Relaxed crystal structures

SnV4O12 (P2/c), relaxed in HSE06:
{"group": "P2/c", "cell": {"a": 6.943, "b": 7.135, "c": 9.762, "beta": 100.68}, "sites": [["Sn", "2e", 0, 0.1433, 0.25], ["V", "4g", 0.3188, 0.1233, 0.0018], ["V", "4g", 0.3251, 0.6227, 0.0174], ["O", "4g", 0.2403, 0.1393, 0.1519], ["O", "4g", 0.2573, 0.6039, 0.1598], ["O", "4g", 0.1329, 0.0749, 0.8754], ["O", "4g", 0.1268, 0.6723, 0.8916], ["O", "4g", 0.4127, 0.122, 0.5248], ["O", "4g", 0.3848, 0.6267, 0.4772]]}
